Relaxed surfaces of BaRuO3 (Pm-3m)

Miller indices refer to the conventional cell with roughly a = 4.0 Å. A slab's termination, or an adsorbate's site, needn't be the most stable one. Unless it was free, the lattice is the bulk crystal's, which may come from another functional.

A (210) slab (12 Ba, 36 O and 12 Ru atoms, net moment 24.1 μB), relaxed in r2SCAN:
60
Lattice="8.0282 0 0 0 8.9758 0 0 0 26.571" pbc="T T F"
O 2.847 0.045 6.927
O 6.067 3.35 8.05
Ru 2.263 7.923 8.118
Ba 4.15 1.752 8.771
Ba 7.989 1.761 8.809
O 2.044 6.21 8.75
O 6.062 6.12 8.88
Ru 6.069 4.45 9.521
O 1.816 8.943 9.647
O 0.061 4.335 9.674
O 4.037 4.332 9.657
Ru 2.06 4.484 9.65
O 6.085 0.115 9.757
O 2.044 2.614 10.381
Ba 7.963 7.113 10.538
Ba 4.174 7.108 10.57
O 6.063 2.649 10.695
O 4.041 0.856 11.405
O 0.025 0.909 11.499
Ru 2.045 0.886 11.46
Ru 6.065 0.892 11.494
O 2.047 5.418 11.53
O 6.056 5.354 11.495
Ba 0.025 3.597 12.374
Ba 4.069 3.588 12.37
O 6.059 8.023 12.378
O 2.048 8.08 12.381
O 2.045 1.846 13.2
O 0.04 6.29 13.278
Ru 2.048 6.308 13.28
O 4.054 6.276 13.293
Ru 6.062 6.258 13.291
O 6.059 1.744 13.371
Ba 0.055 0.003 14.201
O 2.045 4.543 14.193
O 6.062 4.486 14.19
Ba 4.039 8.969 14.197
O 6.061 7.148 15.041
Ru 2.051 2.698 15.077
O 4.039 2.681 15.072
Ru 6.059 2.704 15.111
O 2.041 7.212 15.076
O 0.027 2.734 15.166
O 2.049 0.941 15.876
Ba 0.159 5.458 16.001
Ba 3.949 5.454 16.033
O 6.058 0.977 16.19
O 2.071 3.475 16.814
O 5.83 3.624 16.924
Ru 6.074 8.083 16.921
O 0.023 8.235 16.914
O 4.075 8.231 16.897
Ru 2.055 8.116 17.05
O 2.048 6.446 17.691
Ba 0.136 1.838 17.8
Ba 3.975 1.83 17.762
O 6.059 6.356 17.821
O 2.052 0.24 18.521
Ru 6.277 4.644 18.453
O 6.862 3.546 19.644

A (310) slab (9 Ba, 27 O and 9 Ru atoms, net moment 12 μB), relaxed in r2SCAN with the first 20 atoms held:
45
Lattice="4.0141 0 0 0 12.6937 0 0 0 26.5897" pbc="T T F"
O 2.007 3.173 11.073
O 2.007 9.52 11.073
Ba 0 1.269 11.708
O 0 7.616 11.708
Ru 2.007 7.616 11.708
O 2.007 5.712 12.343
O 2.007 12.059 12.343
O 0 3.808 12.977
Ru 2.007 3.808 12.977
Ba 0 10.155 12.977
O 2.007 1.904 13.612
O 2.007 8.251 13.612
O 0 0 14.247
Ru 2.007 0 14.247
Ba 0 6.347 14.247
O 2.007 4.443 14.882
O 2.007 10.79 14.882
Ba 0 2.539 15.516
O 0 8.886 15.516
Ru 2.007 8.886 15.516
O 2.007 4.083 7.952
O 0 6.189 8.14
Ba 0 12.563 8.065
Ru 2.007 5.92 8.222
O 2.007 10.796 8.526
O 0 2.35 8.999
Ru 2.007 2.523 8.971
Ba 0 8.849 9.187
O 2.007 0.574 9.677
O 2.007 7.181 9.708
O 0 11.415 10.391
Ru 2.007 11.392 10.413
Ba 0 4.968 10.55
O 2.007 0.67 16.132
O 2.007 6.988 16.101
O 0 5.165 16.706
Ru 2.007 5.038 16.91
Ba 0 11.402 17.015
O 2.007 9.435 17.335
O 2.007 3.245 17.404
Ru 2.007 1.316 17.95
O 0 1.412 18.005
Ba 0 7.516 18.003
O 2.007 5.853 18.539
O 2.007 12.383 18.678

A (310) slab (9 Ba, 27 O and 9 Ru atoms, net moment 14.9 μB), relaxed in r2SCAN with the first 17 atoms held:
45
Lattice="4.0141 0 0 0 12.6937 0 0 0 27.2244" pbc="T T F"
O 2.007 1.904 11.708
O 2.007 8.251 11.708
O 0 0 12.343
Ru 2.007 0 12.343
Ba 0 6.347 12.343
O 2.007 4.443 12.977
O 2.007 10.79 12.977
Ba 0 2.539 13.612
O 0 8.886 13.612
Ru 2.007 8.886 13.612
O 2.007 0.635 14.247
O 2.007 6.982 14.247
O 0 5.077 14.882
Ru 2.007 5.077 14.882
Ba 0 11.424 14.882
O 2.007 3.173 15.516
O 2.007 9.52 15.516
O 2.007 0.275 7.869
Ru 2.007 11.245 8.389
O 0 11.2 8.469
Ba 0 4.936 8.692
O 2.007 9.349 9.016
O 2.007 3.226 9.204
Ba 0 1.102 9.528
O 0 7.413 9.647
Ru 2.007 7.633 9.699
O 2.007 5.669 10.291
O 2.007 12.052 10.53
O 0 3.822 11.037
Ba 0 10.14 10.994
Ru 2.007 3.754 11.052
Ba 0 7.755 16.077
O 0 1.293 16.178
Ru 2.007 1.297 16.175
O 2.007 12.106 16.731
O 2.007 5.473 16.889
Ba 0 3.753 17.418
O 0 10.271 17.358
Ru 2.007 10.253 17.569
O 2.007 1.902 18.031
Ru 2.007 6.681 18.344
O 2.007 8.503 18.421
O 0 6.423 18.474
Ba 0 0.005 18.648
O 2.007 11.083 19.192

A (221) slab (8 Ba, 24 O and 8 Ru atoms, net moment 18 μB), relaxed in r2SCAN with the first 13 atoms held:
40
Lattice="5.6768 0 0 2.8384 8.5152 0 0 0 26.5043" pbc="T T F"
Ru 2.838 0 11.914
O 1.419 4.258 11.914
O 4.258 4.258 11.914
O 2.838 1.892 12.583
Ba 5.677 1.892 12.583
Ru 2.838 3.785 13.252
O 4.258 8.042 13.252
O 7.096 8.042 13.252
O 2.838 5.677 13.921
Ba 5.677 5.677 13.921
O 1.419 3.311 14.59
O 4.258 3.311 14.59
Ru 2.838 7.569 14.59
O 4.099 1.337 8.162
Ba 5.683 7.372 8.503
O 2.998 7.838 8.473
Ru 5.474 0.917 9.268
O 4.331 5.198 9.32
O 7.019 5.222 9.316
Ba 2.81 3.024 9.76
O 5.726 2.84 9.939
O 1.583 0.518 10.457
Ru 5.673 4.723 10.479
O 4.441 0.396 10.755
Ba 2.873 6.566 11.153
O 5.686 6.649 11.228
Ba 2.85 0.903 15.077
O 5.684 0.919 15.396
O 4.269 7.179 15.871
Ru 5.692 2.859 16.001
O 7.206 7.111 16.077
O 5.783 4.757 16.516
Ba 2.907 4.742 16.56
Ru 5.667 6.516 17.349
O 1.381 2.496 17.48
O 4.432 2.476 17.499
Ba 2.945 8.379 17.933
Ru 2.886 1.635 18.034
O 5.879 8.34 18.346
O 4.255 6.15 18.443

A (221) slab (8 Ba, 24 O and 8 Ru atoms, net moment 16 μB), relaxed in r2SCAN with the first 15 atoms held:
40
Lattice="5.6768 0 0 2.8384 8.5152 0 0 0 25.8353" pbc="T T F"
O 2.838 1.892 11.245
Ba 5.677 1.892 11.245
Ru 2.838 3.785 11.914
O 4.258 8.042 11.914
O 7.096 8.042 11.914
O 2.838 5.677 12.583
Ba 5.677 5.677 12.583
O 1.419 3.311 13.252
O 4.258 3.311 13.252
Ru 2.838 7.569 13.252
Ba 2.838 0.946 13.921
O 5.677 0.946 13.921
Ru 5.677 2.838 14.59
O 4.258 7.096 14.59
O 7.096 7.096 14.59
O 4.268 5.245 8.046
O 7.086 5.245 8.046
O 5.677 2.918 8.149
Ru 5.677 1.114 8.392
Ba 2.838 3.114 8.421
O 1.535 0.347 9.013
O 4.142 0.347 9.013
Ru 5.677 4.895 9.106
Ba 2.838 6.565 9.885
O 5.677 6.543 10.071
Ru 5.677 8.503 10.509
O 1.455 4.166 10.565
O 4.222 4.166 10.565
O 5.677 4.695 15.327
Ba 2.838 4.806 15.288
Ru 5.677 6.646 15.986
O 1.191 2.247 16.177
O 4.486 2.247 16.177
O 2.838 0.015 16.577
Ba 2.838 8.281 16.667
Ru 2.838 2.019 17.013
O 4.326 6.157 17.183
O 7.027 6.157 17.183
Ba 5.677 4.127 17.965
O 2.838 3.481 18.088

A (311) slab (9 Ba, 27 O and 9 Ru atoms, net moment 18.1 μB), relaxed in r2SCAN with the first 20 atoms held:
45
Lattice="5.6768 0 0 2.8384 9.4139 0 0 0 26.0876" pbc="T T F"
O 1.419 1.284 10.926
O 4.258 1.284 10.926
Ba 2.838 5.991 10.926
O 5.677 5.991 10.926
Ru 0 0 11.531
O 2.838 3.423 12.136
Ba 5.677 3.423 12.136
O 4.258 8.13 12.136
O 7.096 8.13 12.136
Ru 5.677 6.846 12.741
Ba 2.838 0.856 13.346
O 5.677 0.856 13.346
O 4.258 5.563 13.346
O 7.096 5.563 13.346
Ru 2.838 4.279 13.952
O 1.419 2.995 14.557
O 4.258 2.995 14.557
Ba 2.838 7.702 14.557
O 5.677 7.702 14.557
Ru 5.677 1.712 15.162
O 4.462 6.444 8.217
O 6.891 6.444 8.217
Ru 2.838 7.186 8.222
Ba 5.677 1.778 8.545
O 2.838 1.634 8.597
Ru 5.677 5.144 9.014
O 2.838 8.704 9.468
O 1.398 3.81 9.648
O 4.279 3.81 9.648
Ba 5.677 8.62 9.784
Ru 2.838 2.588 10.215
O 1.408 0.434 15.723
O 4.269 0.434 15.723
O 2.838 5.29 15.725
Ba 5.677 5.13 15.924
Ru 5.677 8.579 16.449
O 5.677 2.417 16.909
Ba 2.838 2.608 17.046
O 4.228 7.429 17.018
O 7.125 7.429 17.018
Ru 2.838 5.874 17.532
Ba 5.677 0.012 18.088
O 2.838 0.148 18.054
O 1.512 4.842 18.131
O 4.165 4.842 18.131
